Relaxed crystal structures

BaCaBe4N4 (P4/mcc), relaxed in r2SCAN+rVV10:
{"group": "P4/mcc", "cell": {"a": 5.607, "c": 7.659}, "sites": [["Ba", "2a", 0, 0, 0.25], ["Ca", "2c", 0.5, 0.5, 0.25], ["Be", "8m", 0.1315, 0.6235, 0], ["N", "8m", 0.3361, 0.8284, 0]]}

BaBe4PdN4 (P4/mcc), relaxed in r2SCAN+rVV10:
{"group": "P4/mcc", "cell": {"a": 5.593, "c": 8.917}, "sites": [["Ba", "2a", 0, 0, 0.25], ["Pd", "2d", 0.5, 0.5, 0], ["Be", "8m", 0.1165, 0.3672, 0], ["N", "8m", 0.1684, 0.6737, 0]]}

BaCaBe4N4 (I422), relaxed in r2SCAN+rVV10:
{"group": "I422", "cell": {"a": 5.604, "c": 7.72}, "sites": [["Ba", "2a", 0, 0, 0], ["Ca", "2b", 0, 0, 0.5], ["Be", "8j", 0.1274, 0.6274, 0.25], ["N", "8j", 0.3326, 0.8326, 0.25]]}

BaCaBe4N4 (P4/nbm), relaxed in r2SCAN+rVV10:
{"group": "P4/nbm", "origin": 1, "cell": {"a": 5.587, "c": 7.544}, "sites": [["Ba", "2a", 0, 0, 0], ["Ca", "2b", 0, 0, 0.5], ["Be", "8m", 0.1268, 0.6268, 0.2834], ["N", "8m", 0.332, 0.832, 0.2811]]}

BaCaBe4N4 (Cccm), relaxed in r2SCAN+rVV10:
{"group": "Cccm", "cell": {"a": 7.702, "b": 7.861, "c": 7.872}, "sites": [["Ba", "4a", 0, 0, 0.25], ["Ca", "4b", 0, 0.5, 0.25], ["Be", "8k", 0.25, 0.25, 0.1271], ["Be", "8l", 0.2711, 0.877, 0], ["N", "8k", 0.25, 0.25, 0.3324], ["N", "8l", 0.2839, 0.0837, 0]]}
